Relaxed point defects in ScYC (F-43m)

Each is one defect in a periodic cell, named by the atoms that it adds and removes. Nearby atoms may have rearranged, and its site needn't be the most stable one. Unless it was free, the lattice is the bulk crystal's, which may come from another functional.

O in place of one C atom (C15OSc16Y16, net moment 5.3 μB), relaxed in r2SCAN:
48
Lattice="0 9.9533 0 -9.9533 0 0 0 0 9.9533" pbc="T T T"
Sc -1.12 1.124 1.123
Sc -3.868 3.859 1.096
Sc -6.092 6.084 1.095
Sc -8.826 8.831 1.124
O -8.758 1.193 1.192
C -6.185 3.766 1.189
C -3.781 6.171 1.188
C -1.145 8.805 1.208
Y -6.27 1.306 1.305
Y -8.645 3.682 1.305
Y -1.285 6.285 1.317
Y -3.666 8.666 1.317
Y -8.645 1.306 3.681
Y -6.287 3.664 3.662
Y -3.66 6.29 3.656
Y -1.289 8.662 3.674
C -6.185 1.19 3.764
C -8.761 3.766 3.764
C -1.191 6.168 3.786
C -3.783 8.76 3.785
Sc -3.868 1.097 3.858
Sc -1.091 3.853 3.852
Sc -8.855 6.083 3.858
Sc -6.098 8.86 3.852
Sc -6.092 1.096 6.082
Sc -8.855 3.859 6.082
Sc -1.081 6.057 6.056
Sc -3.894 8.87 6.056
C -3.781 1.189 6.169
C -1.191 3.787 6.167
C -8.762 6.17 6.169
C -6.165 8.76 6.167
Y -1.285 1.318 6.284
Y -3.66 3.657 6.289
Y -6.294 6.291 6.29
Y -8.633 8.666 6.284
Y -3.666 1.318 8.665
Y -1.289 3.675 8.661
Y -8.633 6.285 8.665
Y -6.276 8.661 8.66
Sc -8.826 1.124 8.83
C -1.145 1.209 8.804
C -3.783 3.787 8.759
C -6.165 6.168 8.759
C -8.741 8.805 8.804
Sc -6.098 3.853 8.859
Sc -3.894 6.057 8.869
Sc -1.067 8.884 8.883
